Relaxed structures from a DFT study of P in place of N at the 180° domain wall on (11-20) in wurtzite AlN

They can include metastable forms and reference structures, such as a clean host or a free molecule. Learned potentials proposed many of the starting structures, and made any amorphous part.

The defect with the wall at one place (Al120N119P), relaxed in r2SCAN+rVV10:
240
Lattice="9.9454 0 0 0 10.7515 0 -0.0003 2.6871 23.3518" pbc="T T T"
N 2.796 2.97 0.812
Al 4.709 2.982 0.818
N 7.766 2.97 0.81
Al 9.68 2.983 0.812
N 0.308 4.744 0.81
Al 2.223 4.731 0.818
N 5.28 4.745 0.813
Al 7.194 4.732 0.817
N 2.795 8.345 0.814
N 7.766 8.345 0.813
Al 4.709 8.357 0.82
Al 9.681 8.358 0.818
N 0.309 10.118 0.816
Al 2.223 10.106 0.822
N 5.28 10.119 0.816
Al 7.194 10.107 0.82
N 2.803 0.277 2.343
Al 4.692 0.275 2.338
N 7.775 0.278 2.343
Al 9.665 0.276 2.335
N 0.317 2.058 2.328
Al 2.206 2.061 2.332
N 5.288 2.059 2.341
Al 7.176 2.061 2.331
N 2.803 5.654 2.34
Al 4.692 5.652 2.337
N 7.775 5.654 2.339
Al 9.664 5.653 2.33
N 0.316 7.436 2.339
Al 2.206 7.437 2.336
N 5.289 7.435 2.343
Al 7.178 7.438 2.336
N 2.796 2.962 3.882
Al 4.691 2.961 3.887
N 7.766 2.962 3.879
Al 9.663 2.963 3.865
N 0.308 4.753 3.877
Al 2.206 4.751 3.886
N 5.28 4.752 3.889
Al 7.176 4.753 3.885
N 2.796 8.336 3.887
Al 4.693 8.336 3.891
N 7.768 8.337 3.887
Al 9.665 8.338 3.884
N 0.309 10.126 3.884
Al 2.206 10.126 3.888
N 5.283 10.126 3.889
Al 7.179 10.127 3.891
N 0.31 2.058 5.395
Al 2.206 2.061 5.428
N 5.274 2.061 5.435
Al 7.169 2.063 5.423
N 2.792 5.648 5.435
Al 4.689 5.647 5.439
N 7.763 5.651 5.432
Al 9.66 5.654 5.421
N 0.308 7.442 5.43
Al 2.206 7.44 5.436
N 5.28 7.438 5.44
Al 7.176 7.442 5.437
N 2.794 11.022 5.434
Al 4.691 11.021 5.438
N 7.765 11.027 5.439
Al 9.663 11.024 5.431
Al 9.653 2.958 6.914
N 2.785 2.956 6.98
Al 4.677 2.958 6.984
N 7.756 2.96 6.968
Al 2.197 4.745 6.979
N 5.272 4.748 6.99
N 0.296 4.75 6.965
Al 7.166 4.752 6.977
N 2.794 8.335 6.987
Al 4.692 8.335 6.989
N 7.766 8.339 6.986
Al 9.663 8.35 6.972
N 0.302 10.136 6.983
Al 2.198 10.125 6.979
N 5.284 10.126 6.988
Al 7.182 10.129 6.992
N 0.295 2.066 8.445
Al 2.19 2.063 8.54
N 5.26 2.055 8.534
Al 7.139 2.051 8.508
N 2.79 5.637 8.529
Al 4.676 5.645 8.544
N 7.76 5.661 8.521
Al 9.65 5.688 8.494
N 0.314 7.441 8.504
Al 2.203 7.42 8.531
N 5.286 7.428 8.535
Al 7.171 7.445 8.538
N 2.795 11.027 8.522
Al 4.682 11.022 8.537
N 7.77 11.023 8.555
Al 9.67 11.021 8.559
Al 9.569 3.113 9.823
N 7.676 2.998 10.014
N 0.286 4.817 10.02
N 0.37 10.034 10.03
Al 2.291 10.06 10.031
N 2.788 2.959 10.068
Al 4.685 2.975 10.081
Al 2.206 4.721 10.063
N 5.248 4.756 10.086
Al 7.15 4.765 10.05
N 2.805 8.288 10.064
Al 4.71 8.328 10.072
N 7.763 8.336 10.078
Al 9.682 8.309 10.051
N 5.247 10.104 10.066
Al 7.165 10.101 10.08
Al 2.799 2.028 11.728
P 0.018 2.069 11.688
N 4.785 2.053 11.723
Al 7.684 2.062 11.678
Al 0.399 5.644 11.72
N 2.315 5.625 11.717
N 7.304 5.646 11.709
Al 5.385 5.666 11.729
Al 2.895 7.395 11.718
N 4.814 7.428 11.724
Al 7.873 7.414 11.721
N 9.79 7.42 11.716
Al 0.536 10.726 11.737
N 2.441 10.913 11.703
Al 5.31 11.018 11.721
N 7.227 11.013 11.716
Al 7.883 10.125 13.233
N 2.412 2.986 13.343
Al 5.352 2.962 13.264
N 7.241 2.975 13.261
Al 7.882 4.745 13.254
Al 2.942 4.771 13.265
N 4.817 4.768 13.263
N 9.779 4.814 13.317
Al 0.429 8.269 13.283
N 2.322 8.301 13.264
Al 5.412 8.322 13.256
N 7.299 8.327 13.253
N 9.781 10.039 13.296
Al 2.952 10.079 13.279
N 4.825 10.101 13.286
Al 0.545 3.105 13.522
N 4.834 2.047 14.835
Al 7.887 2.072 14.8
N 2.329 5.648 14.828
Al 5.41 5.646 14.82
N 7.302 5.646 14.815
Al 2.926 7.431 14.825
N 4.82 7.435 14.817
Al 7.884 7.439 14.816
N 9.778 7.442 14.849
Al 0.431 11.021 14.812
N 2.331 11.012 14.807
Al 5.426 11.014 14.817
N 7.323 11.022 14.801
Al 2.954 2.044 14.857
N 9.79 2.07 14.9
Al 0.432 5.683 14.863
Al 0.434 2.957 16.436
N 2.332 2.954 16.39
Al 5.415 2.956 16.373
N 7.307 2.96 16.367
Al 2.921 4.746 16.373
N 4.817 4.745 16.366
N 9.792 4.749 16.388
Al 7.891 4.751 16.366
Al 0.433 8.347 16.379
N 2.331 8.335 16.367
Al 5.405 8.335 16.365
N 7.301 8.34 16.364
Al 2.919 10.125 16.366
N 4.818 10.125 16.366
Al 7.898 10.13 16.359
N 9.793 10.133 16.372
Al 7.887 2.062 17.92
N 2.329 5.648 17.92
Al 5.403 5.646 17.915
N 7.3 5.65 17.915
Al 0.432 5.653 17.931
Al 2.918 7.439 17.918
N 4.814 7.437 17.914
Al 7.888 7.441 17.914
N 9.786 7.441 17.922
Al 0.431 11.023 17.924
N 2.33 11.023 17.917
Al 5.405 11.021 17.916
N 7.302 11.023 17.911
Al 2.924 12.812 17.934
N 4.819 12.812 17.922
N 9.783 12.808 17.956
Al 0.43 2.962 19.486
N 2.326 2.961 19.476
Al 5.403 2.961 19.468
N 7.297 2.961 19.468
Al 2.916 4.751 19.467
N 4.812 4.751 19.465
Al 7.887 4.751 19.463
N 9.784 4.752 19.473
Al 0.429 8.337 19.468
N 2.326 8.335 19.465
Al 5.402 8.335 19.462
N 7.298 8.336 19.463
Al 2.916 10.125 19.465
N 4.813 10.126 19.465
Al 7.888 10.126 19.461
N 9.785 10.125 19.47
Al 0.429 5.652 21.02
N 2.319 5.653 21.012
Al 5.402 5.651 21.015
N 7.29 5.653 21.009
Al 2.916 7.436 21.017
N 4.805 7.435 21.009
Al 7.887 7.437 21.015
N 9.777 7.435 21.012
Al 0.429 11.026 21.02
N 2.319 11.028 21.012
Al 5.402 11.026 21.016
N 7.291 11.028 21.009
Al 2.917 12.811 21.023
N 4.805 12.81 21.014
Al 7.887 12.812 21.019
N 9.776 12.809 21.024
Al 0.413 2.981 22.541
N 2.327 2.969 22.544
Al 5.385 2.981 22.536
N 7.298 2.969 22.541
Al 2.9 4.73 22.534
N 4.814 4.743 22.538
Al 7.87 4.73 22.531
N 9.784 4.742 22.537
N 2.327 8.345 22.538
N 7.298 8.345 22.537
Al 0.413 8.358 22.533
Al 5.385 8.357 22.532
Al 2.9 10.106 22.534
N 4.814 10.119 22.539
Al 7.871 10.106 22.532
N 9.785 10.118 22.54

The defect with the wall at one place (Al120N119P), relaxed in r2SCAN+rVV10:
240
Lattice="9.9454 0 0 0 10.7515 0 -0.0003 2.6871 23.3518" pbc="T T T"
N 2.802 2.97 0.816
Al 4.715 2.982 0.82
N 7.773 2.97 0.813
Al 9.687 2.983 0.816
N 0.315 4.744 0.814
Al 2.23 4.731 0.822
N 5.287 4.744 0.816
Al 7.2 4.731 0.82
N 2.801 8.344 0.817
N 7.773 8.345 0.816
Al 4.715 8.357 0.823
Al 9.688 8.357 0.822
N 0.316 10.117 0.82
Al 2.23 10.106 0.826
N 5.286 10.119 0.818
Al 7.2 10.106 0.823
N 2.809 0.277 2.348
Al 4.698 0.275 2.341
N 7.781 0.277 2.345
Al 9.671 0.275 2.338
N 0.324 2.058 2.332
Al 2.213 2.061 2.337
N 5.295 2.059 2.342
Al 7.183 2.06 2.332
N 2.809 5.653 2.344
Al 4.698 5.651 2.339
N 7.782 5.654 2.342
Al 9.671 5.653 2.333
N 0.323 7.435 2.342
Al 2.213 7.437 2.34
N 5.295 7.435 2.346
Al 7.184 7.437 2.338
N 2.803 2.962 3.888
Al 4.697 2.961 3.888
N 7.774 2.961 3.88
Al 9.671 2.962 3.869
N 0.316 4.752 3.881
Al 2.213 4.752 3.891
N 5.288 4.752 3.89
Al 7.184 4.751 3.888
N 2.803 8.336 3.892
Al 4.699 8.336 3.894
N 7.774 8.335 3.89
Al 9.671 8.337 3.887
N 0.316 10.125 3.887
Al 2.212 10.127 3.896
N 5.288 10.126 3.891
Al 7.184 10.125 3.892
N 0.318 2.057 5.399
Al 2.213 2.063 5.436
N 5.282 2.061 5.433
Al 7.177 2.061 5.422
Al 4.697 5.646 5.439
N 7.771 5.649 5.435
N 2.8 5.65 5.44
Al 9.668 5.653 5.424
N 0.314 7.442 5.433
Al 2.212 7.442 5.441
N 5.286 7.437 5.441
Al 7.182 7.439 5.437
N 2.799 11.024 5.445
Al 4.695 11.021 5.44
N 7.771 11.023 5.439
Al 9.669 11.023 5.432
Al 9.666 2.957 6.92
N 2.793 2.961 6.989
Al 4.685 2.957 6.982
N 7.769 2.954 6.965
N 0.308 4.749 6.967
N 5.283 4.746 6.989
Al 7.179 4.746 6.982
Al 2.209 4.751 6.989
N 2.799 8.34 6.991
Al 4.695 8.335 6.99
N 7.77 8.336 6.988
Al 9.668 8.347 6.976
N 0.307 10.133 6.983
Al 2.202 10.13 6.997
N 5.282 10.125 6.989
Al 7.181 10.125 6.989
N 5.266 2.047 8.52
Al 7.146 2.044 8.499
N 0.311 2.07 8.456
N 2.799 5.647 8.54
Al 4.69 5.646 8.535
N 7.771 5.648 8.527
Al 9.668 5.683 8.492
N 0.323 7.442 8.506
Al 2.217 7.439 8.539
N 5.28 7.436 8.539
Al 7.174 7.431 8.531
Al 4.674 11.014 8.538
N 7.769 11.012 8.549
Al 9.669 11.021 8.544
Al 2.214 2.072 8.555
N 2.778 11.022 8.555
Al 9.554 3.105 9.833
N 7.688 2.986 10.012
N 0.321 4.814 10.038
N 2.859 2.975 10.094
Al 4.748 2.962 10.091
Al 2.219 4.745 10.101
N 5.283 4.768 10.092
Al 7.158 4.771 10.09
N 2.801 8.327 10.102
Al 4.688 8.322 10.1
N 7.779 8.301 10.091
Al 9.671 8.269 10.072
N 0.319 10.039 10.059
Al 2.218 10.125 10.123
N 5.275 10.101 10.07
Al 7.148 10.079 10.076
Al 7.302 2.028 11.628
N 5.316 2.053 11.632
N 2.796 5.646 11.646
N 7.785 5.625 11.638
Al 9.701 5.644 11.635
Al 4.716 5.666 11.627
N 0.311 7.42 11.639
Al 2.227 7.414 11.634
N 5.286 7.428 11.632
Al 7.205 7.395 11.637
Al 9.563 10.726 11.619
N 2.873 11.013 11.639
Al 4.791 11.018 11.635
P 0.137 2.069 11.666
Al 2.416 2.062 11.677
N 7.659 10.913 11.653
N 2.424 2.997 13.341
Al 5.415 2.974 13.274
N 7.312 2.959 13.288
Al 7.894 4.721 13.292
Al 2.95 4.764 13.305
N 4.853 4.756 13.269
N 9.814 4.817 13.335
Al 0.419 8.309 13.305
N 2.337 8.336 13.277
Al 5.39 8.328 13.283
N 7.295 8.288 13.291
N 9.73 10.034 13.326
Al 2.936 10.101 13.276
N 4.854 10.104 13.29
Al 7.809 10.06 13.325
Al 0.53 3.113 13.533
Al 2.961 2.051 14.847
N 4.84 2.055 14.821
Al 7.91 2.063 14.816
Al 5.424 5.645 14.811
N 7.31 5.636 14.826
N 2.34 5.66 14.834
Al 2.929 7.444 14.817
N 4.814 7.428 14.82
Al 7.898 7.42 14.825
Al 0.43 11.02 14.797
N 2.33 11.023 14.8
Al 5.419 11.022 14.819
N 7.305 11.027 14.834
N 9.805 2.066 14.91
Al 0.45 5.688 14.861
N 9.787 7.441 14.851
Al 0.447 2.958 16.441
N 2.345 2.959 16.388
Al 5.423 2.958 16.371
N 7.316 2.956 16.376
N 4.828 4.747 16.365
Al 7.903 4.744 16.376
N 9.804 4.75 16.39
Al 2.934 4.751 16.378
Al 0.437 8.349 16.383
N 2.334 8.339 16.369
Al 5.409 8.335 16.366
N 7.306 8.334 16.369
Al 2.918 10.129 16.364
N 4.816 10.126 16.367
Al 7.902 10.125 16.377
N 9.798 10.135 16.373
Al 2.931 2.063 17.933
N 4.826 2.061 17.92
Al 5.411 5.646 17.916
N 7.308 5.648 17.92
Al 0.44 5.653 17.934
N 2.337 5.651 17.923
Al 2.924 7.442 17.918
N 4.821 7.437 17.915
Al 7.894 7.439 17.92
N 9.792 7.442 17.925
Al 0.437 11.024 17.925
N 2.335 11.026 17.917
Al 5.409 11.02 17.918
N 7.306 11.022 17.922
Al 7.894 12.812 17.928
N 9.79 12.81 17.961
Al 0.437 2.962 19.49
N 2.334 2.962 19.477
Al 5.409 2.961 19.468
N 7.304 2.961 19.474
Al 2.924 4.752 19.469
N 4.82 4.751 19.466
Al 7.894 4.75 19.468
N 9.792 4.752 19.476
Al 0.435 8.338 19.471
N 2.332 8.337 19.468
Al 5.407 8.336 19.464
N 7.304 8.335 19.468
Al 2.921 10.126 19.465
N 4.818 10.126 19.467
Al 7.894 10.125 19.468
N 9.791 10.126 19.472
Al 0.436 5.653 21.023
N 2.325 5.654 21.015
Al 5.408 5.651 21.017
N 7.297 5.653 21.013
Al 2.922 7.437 21.019
N 4.811 7.435 21.012
Al 7.894 7.436 21.019
N 9.784 7.435 21.016
Al 0.435 11.026 21.022
N 2.325 11.028 21.014
Al 5.408 11.026 21.018
N 7.297 11.028 21.014
Al 2.924 12.812 21.025
N 4.812 12.81 21.015
Al 7.894 12.812 21.023
N 9.783 12.809 21.028
Al 0.42 2.981 22.544
N 2.335 2.969 22.547
Al 5.391 2.981 22.538
N 7.304 2.969 22.544
Al 2.906 4.731 22.537
N 4.82 4.743 22.54
Al 7.877 4.73 22.534
N 9.791 4.742 22.541
N 2.334 8.345 22.541
N 7.305 8.344 22.541
Al 0.42 8.358 22.536
Al 5.391 8.357 22.535
Al 2.906 10.106 22.537
N 4.82 10.119 22.542
Al 7.878 10.106 22.537
N 9.792 10.118 22.543

The defect with the wall at one place (Al120N119P), relaxed in r2SCAN+rVV10:
240
Lattice="9.9454 0 0 0 10.7515 0 -0.0003 2.6871 23.3518" pbc="T T T"
N 2.801 2.971 0.815
Al 4.715 2.982 0.82
N 7.773 2.971 0.815
Al 9.688 2.983 0.816
N 0.315 4.744 0.813
Al 2.23 4.733 0.82
N 5.287 4.744 0.816
Al 7.2 4.733 0.821
N 2.801 8.346 0.816
N 7.774 8.346 0.817
Al 4.715 8.357 0.823
Al 9.688 8.358 0.821
N 0.316 10.118 0.819
Al 2.23 10.108 0.824
N 5.286 10.118 0.819
Al 7.2 10.107 0.825
N 2.812 0.278 2.347
Al 4.701 0.275 2.342
N 7.785 0.278 2.346
Al 9.675 0.276 2.339
N 0.327 2.059 2.333
Al 2.216 2.062 2.336
N 5.298 2.059 2.342
Al 7.187 2.061 2.335
N 2.812 5.654 2.343
Al 4.701 5.652 2.339
N 7.785 5.655 2.342
Al 9.674 5.654 2.334
N 0.326 7.436 2.342
Al 2.215 7.438 2.34
N 5.298 7.436 2.345
Al 7.187 7.438 2.34
N 2.809 2.962 3.886
Al 4.704 2.962 3.889
N 7.78 2.962 3.883
Al 9.677 2.963 3.873
N 0.322 4.753 3.881
Al 2.219 4.752 3.89
N 5.294 4.752 3.89
Al 7.19 4.752 3.889
N 2.808 8.337 3.891
Al 4.705 8.336 3.894
N 7.78 8.337 3.89
Al 9.677 8.338 3.889
N 0.322 10.127 3.889
Al 2.218 10.127 3.895
N 5.294 10.127 3.892
Al 7.191 10.127 3.894
N 0.326 2.059 5.404
Al 2.222 2.063 5.433
N 5.293 2.062 5.433
Al 7.188 2.062 5.428
Al 4.705 5.647 5.44
N 7.78 5.65 5.436
N 2.809 5.651 5.438
Al 9.677 5.653 5.426
N 0.322 7.443 5.434
Al 2.22 7.442 5.441
N 5.294 7.438 5.442
Al 7.191 7.44 5.439
N 2.808 11.023 5.444
Al 4.705 11.022 5.441
N 7.781 11.025 5.441
Al 9.679 11.024 5.436
Al 9.681 2.959 6.931
N 2.808 2.959 6.982
Al 4.701 2.957 6.982
N 7.783 2.958 6.973
N 5.294 4.747 6.991
Al 7.19 4.748 6.984
N 0.321 4.75 6.967
Al 2.221 4.75 6.985
N 2.809 8.339 6.991
Al 4.704 8.336 6.99
N 7.78 8.337 6.989
Al 9.678 8.347 6.979
N 0.321 10.133 6.987
Al 2.216 10.129 6.996
N 5.294 10.126 6.991
Al 7.193 10.127 6.991
N 5.3 2.046 8.517
Al 7.178 2.047 8.511
N 0.324 2.072 8.466
Al 2.23 2.071 8.548
N 2.809 5.646 8.536
Al 4.7 5.648 8.538
N 7.783 5.649 8.529
Al 9.68 5.676 8.498
N 0.329 7.44 8.51
Al 2.224 7.437 8.54
N 5.292 7.436 8.539
Al 7.186 7.435 8.534
Al 4.696 11.014 8.543
N 7.789 11.016 8.548
N 2.796 11.021 8.555
Al 9.688 11.02 8.553
Al 9.582 3.079 9.88
N 0.324 4.808 10.044
N 2.911 2.979 10.056
Al 4.789 2.972 10.069
N 7.71 2.979 10.053
Al 2.229 4.739 10.088
N 5.298 4.781 10.099
Al 7.176 4.779 10.089
N 2.807 8.317 10.101
Al 4.7 8.32 10.095
N 7.782 8.305 10.095
Al 9.681 8.275 10.074
N 0.323 10.047 10.075
Al 2.228 10.116 10.114
N 5.299 10.104 10.076
Al 7.178 10.092 10.074
Al 7.252 2.05 11.665
P 0.357 2.056 11.676
Al 2.571 2.062 11.659
N 5.319 2.053 11.655
N 2.796 5.636 11.656
Al 4.688 5.65 11.66
N 7.792 5.634 11.654
Al 9.683 5.626 11.654
N 0.321 7.414 11.652
Al 2.212 7.425 11.66
N 5.296 7.433 11.654
Al 7.19 7.422 11.66
Al 9.578 10.751 11.666
N 2.911 10.97 11.658
Al 4.783 10.98 11.661
N 7.713 10.95 11.662
N 2.926 3.005 13.223
Al 4.821 2.991 13.226
Al 2.237 4.723 13.202
N 0.307 4.812 13.249
N 5.29 4.782 13.195
Al 7.179 4.764 13.196
N 2.797 8.325 13.194
Al 4.708 8.336 13.189
N 7.777 8.302 13.202
Al 9.697 8.281 13.216
N 0.317 10.031 13.23
Al 2.237 10.101 13.183
N 5.29 10.09 13.219
Al 7.184 10.057 13.217
N 7.676 2.979 13.268
Al 9.57 3.122 13.425
Al 2.941 2.052 14.832
N 2.346 5.656 14.844
Al 5.382 5.672 14.847
N 7.298 5.65 14.849
Al 2.905 7.421 14.84
N 4.818 7.434 14.837
N 2.323 11.049 14.815
Al 5.389 11.02 14.848
N 7.3 10.996 14.841
Al 0.4 11.052 14.824
N 4.862 2.041 14.855
Al 7.806 2.017 14.892
N 9.721 2.054 14.931
Al 0.441 5.691 14.883
Al 7.87 7.408 14.856
N 9.781 7.425 14.87
Al 0.43 2.957 16.408
N 2.325 2.959 16.364
Al 5.4 2.962 16.388
N 7.279 2.966 16.407
Al 2.919 4.747 16.367
N 4.806 4.745 16.372
Al 7.886 4.745 16.374
N 9.781 4.744 16.383
Al 0.43 8.348 16.372
N 2.319 8.344 16.363
Al 5.397 8.338 16.365
N 7.288 8.336 16.375
Al 2.903 10.133 16.351
N 4.795 10.12 16.373
Al 7.895 10.115 16.373
N 9.783 10.129 16.369
Al 2.91 2.061 17.922
N 2.323 5.649 17.917
Al 5.399 5.648 17.921
N 7.296 5.649 17.923
Al 0.426 5.651 17.929
Al 2.911 7.441 17.915
N 4.808 7.438 17.916
Al 7.885 7.438 17.924
N 9.783 7.442 17.921
Al 0.425 11.024 17.922
N 2.321 11.024 17.913
Al 5.395 11.022 17.92
N 7.295 11.021 17.918
N 4.804 12.811 17.929
Al 7.887 12.812 17.94
N 9.783 12.813 17.95
Al 0.428 2.962 19.483
N 2.324 2.962 19.47
Al 5.397 2.96 19.472
N 7.294 2.961 19.48
Al 2.913 4.753 19.465
N 4.809 4.751 19.468
Al 7.884 4.75 19.47
N 9.781 4.752 19.473
Al 0.426 8.337 19.467
N 2.323 8.337 19.465
Al 5.398 8.335 19.464
N 7.294 8.336 19.469
Al 2.912 10.127 19.461
N 4.809 10.126 19.468
Al 7.884 10.126 19.467
N 9.781 10.126 19.47
Al 0.43 5.653 21.021
N 2.319 5.654 21.013
Al 5.402 5.651 21.019
N 7.291 5.654 21.015
Al 2.916 7.438 21.016
N 4.805 7.435 21.013
Al 7.888 7.437 21.019
N 9.778 7.436 21.014
Al 0.429 11.027 21.02
N 2.319 11.029 21.011
Al 5.401 11.026 21.019
N 7.291 11.028 21.015
Al 2.916 12.813 21.021
N 4.804 12.809 21.018
Al 7.888 12.812 21.027
N 9.777 12.81 21.025
Al 0.416 2.982 22.542
N 2.331 2.97 22.544
Al 5.388 2.98 22.54
N 7.302 2.97 22.547
Al 2.903 4.732 22.535
N 4.816 4.742 22.541
Al 7.874 4.731 22.536
N 9.788 4.742 22.54
N 2.331 8.346 22.539
N 7.302 8.345 22.541
Al 0.417 8.358 22.535
Al 5.388 8.356 22.535
Al 2.902 10.108 22.535
N 4.816 10.118 22.542
Al 7.874 10.107 22.537
N 9.789 10.118 22.542

The defect with the wall at one place (Al120N119P), relaxed in r2SCAN+rVV10:
240
Lattice="9.9454 0 0 0 10.7515 0 -0.0003 2.6871 23.3518" pbc="T T T"
N 2.802 2.971 0.815
Al 4.716 2.982 0.82
N 7.774 2.971 0.813
Al 9.688 2.983 0.815
N 0.315 4.744 0.813
Al 2.23 4.733 0.821
N 5.287 4.744 0.816
Al 7.201 4.733 0.82
N 2.802 8.346 0.817
N 7.774 8.346 0.816
Al 4.716 8.357 0.822
Al 9.688 8.358 0.821
N 0.316 10.118 0.819
Al 2.23 10.107 0.825
N 5.287 10.119 0.818
Al 7.201 10.108 0.823
N 2.812 0.278 2.348
Al 4.701 0.275 2.341
N 7.785 0.278 2.345
Al 9.675 0.276 2.339
N 0.327 2.059 2.332
Al 2.216 2.062 2.336
N 5.298 2.059 2.342
Al 7.187 2.061 2.334
N 2.812 5.654 2.344
Al 4.702 5.652 2.34
N 7.784 5.654 2.342
Al 9.674 5.653 2.334
N 0.326 7.436 2.342
Al 2.216 7.438 2.34
N 5.298 7.436 2.346
Al 7.187 7.438 2.339
N 2.809 2.962 3.886
Al 4.704 2.961 3.889
N 7.78 2.962 3.882
Al 9.677 2.963 3.872
N 0.321 4.753 3.882
Al 2.219 4.752 3.891
N 5.294 4.752 3.891
Al 7.19 4.752 3.889
N 2.808 8.336 3.892
Al 4.704 8.336 3.895
N 7.78 8.336 3.89
Al 9.677 8.338 3.889
N 0.321 10.126 3.888
Al 2.218 10.127 3.896
N 5.294 10.127 3.892
Al 7.19 10.126 3.893
N 0.325 2.058 5.403
Al 2.221 2.062 5.434
N 5.292 2.061 5.434
Al 7.187 2.062 5.427
N 2.808 5.65 5.439
Al 4.704 5.647 5.441
N 7.779 5.65 5.437
Al 9.676 5.653 5.426
N 0.321 7.442 5.435
Al 2.219 7.441 5.442
N 5.293 7.438 5.442
Al 7.19 7.44 5.439
N 2.807 11.023 5.445
Al 4.704 11.022 5.441
N 7.779 11.024 5.44
Al 9.678 11.023 5.435
Al 9.679 2.959 6.928
N 2.806 2.958 6.984
Al 4.699 2.956 6.983
N 7.781 2.958 6.973
Al 2.219 4.749 6.987
N 5.293 4.747 6.992
Al 7.188 4.748 6.985
N 0.319 4.75 6.968
N 2.808 8.338 6.993
Al 4.703 8.335 6.992
N 7.778 8.336 6.99
Al 9.677 8.346 6.98
N 0.319 10.132 6.987
Al 2.214 10.128 6.997
N 5.293 10.125 6.991
Al 7.192 10.127 6.991
N 5.297 2.045 8.518
Al 7.175 2.046 8.509
N 0.322 2.071 8.462
Al 2.228 2.07 8.549
N 2.807 5.644 8.538
Al 4.698 5.647 8.54
N 7.78 5.649 8.531
Al 9.678 5.676 8.5
N 0.328 7.439 8.511
Al 2.222 7.435 8.541
N 5.289 7.436 8.541
Al 7.184 7.434 8.535
Al 4.693 11.014 8.543
N 7.787 11.015 8.547
N 2.794 11.019 8.556
Al 9.686 11.019 8.552
Al 9.577 3.08 9.873
N 7.705 2.981 10.049
N 0.321 4.808 10.046
N 2.907 2.977 10.06
Al 4.785 2.971 10.072
Al 2.227 4.737 10.093
N 5.297 4.78 10.101
Al 7.175 4.782 10.094
N 2.804 8.314 10.104
Al 4.698 8.318 10.1
N 7.781 8.306 10.096
Al 9.68 8.271 10.078
N 0.321 10.044 10.073
Al 2.227 10.114 10.117
N 5.297 10.103 10.076
Al 7.176 10.093 10.075
P 0.344 2.064 11.669
Al 2.565 2.057 11.661
N 5.309 2.06 11.662
Al 7.255 2.056 11.66
N 2.793 5.626 11.662
Al 4.692 5.647 11.659
N 7.785 5.632 11.662
Al 9.684 5.617 11.661
N 0.314 7.415 11.661
Al 2.213 7.422 11.66
N 5.291 7.437 11.661
Al 7.191 7.426 11.658
Al 9.578 10.752 11.659
N 7.704 10.949 11.66
N 2.907 10.962 11.661
Al 4.786 10.978 11.658
Al 2.222 4.736 13.235
N 5.299 4.776 13.218
Al 7.171 4.778 13.232
N 2.808 8.319 13.216
Al 4.694 8.322 13.223
N 7.784 8.309 13.221
Al 9.675 8.275 13.244
N 0.326 10.04 13.244
Al 2.223 10.113 13.208
N 5.299 10.1 13.243
Al 7.171 10.089 13.248
N 2.907 2.981 13.265
Al 4.778 2.974 13.255
N 7.707 2.983 13.274
N 0.323 4.803 13.277
Al 9.569 3.085 13.466
N 2.78 11.028 14.746
Al 4.697 11.034 14.748
N 7.784 11.019 14.748
Al 9.701 11.035 14.74
N 5.287 2.035 14.782
Al 7.178 2.017 14.782
N 0.306 2.058 14.843
Al 2.232 2.053 14.751
N 2.802 5.656 14.761
Al 4.71 5.671 14.753
N 7.773 5.656 14.771
Al 9.688 5.698 14.796
N 0.319 7.434 14.787
Al 2.231 7.418 14.755
N 5.282 7.431 14.758
Al 7.192 7.414 14.758
Al 0.437 2.982 16.45
N 2.346 2.971 16.4
Al 5.384 2.977 16.406
N 7.3 2.961 16.402
Al 2.909 4.734 16.395
N 4.824 4.744 16.386
Al 7.868 4.724 16.403
N 9.785 4.738 16.407
N 2.336 8.346 16.39
N 7.299 8.346 16.387
Al 0.424 8.365 16.404
Al 5.382 8.36 16.391
Al 2.893 10.111 16.39
N 4.807 10.121 16.386
Al 7.884 10.105 16.391
N 9.795 10.123 16.391
Al 0.431 5.654 17.923
N 2.321 5.654 17.919
Al 5.404 5.652 17.914
N 7.293 5.653 17.922
Al 2.918 7.439 17.914
N 4.807 7.436 17.917
Al 7.888 7.439 17.912
N 9.778 7.438 17.921
Al 0.429 11.028 17.919
N 2.319 11.03 17.919
Al 5.402 11.024 17.911
N 7.293 11.025 17.915
Al 2.921 12.813 17.923
N 4.808 12.808 17.929
Al 7.889 12.811 17.925
N 9.778 12.81 17.95
Al 0.429 2.963 19.485
N 2.326 2.962 19.473
Al 5.402 2.962 19.472
N 7.297 2.961 19.473
Al 2.915 4.752 19.467
N 4.811 4.753 19.465
Al 7.887 4.751 19.469
N 9.784 4.754 19.472
Al 0.428 8.338 19.468
N 2.325 8.337 19.465
Al 5.401 8.337 19.464
N 7.297 8.335 19.465
Al 2.914 10.127 19.465
N 4.811 10.128 19.465
Al 7.887 10.126 19.465
N 9.783 10.127 19.468
Al 0.431 5.653 21.02
N 2.321 5.654 21.013
Al 5.403 5.651 21.016
N 7.292 5.654 21.013
Al 2.917 7.439 21.017
N 4.807 7.436 21.011
Al 7.889 7.438 21.016
N 9.779 7.436 21.014
Al 0.43 11.026 21.019
N 2.32 11.029 21.013
Al 5.403 11.026 21.017
N 7.293 11.029 21.012
Al 2.918 12.813 21.022
N 4.807 12.81 21.017
Al 7.889 12.813 21.022
N 9.778 12.81 21.024
Al 0.417 2.982 22.542
N 2.332 2.97 22.545
Al 5.389 2.981 22.538
N 7.303 2.97 22.544
Al 2.904 4.732 22.535
N 4.818 4.743 22.54
Al 7.875 4.731 22.534
N 9.789 4.743 22.539
N 2.332 8.346 22.54
N 7.303 8.346 22.54
Al 0.417 8.358 22.535
Al 5.389 8.357 22.535
Al 2.904 10.108 22.536
N 4.818 10.119 22.541
Al 7.875 10.107 22.535
N 9.789 10.118 22.541
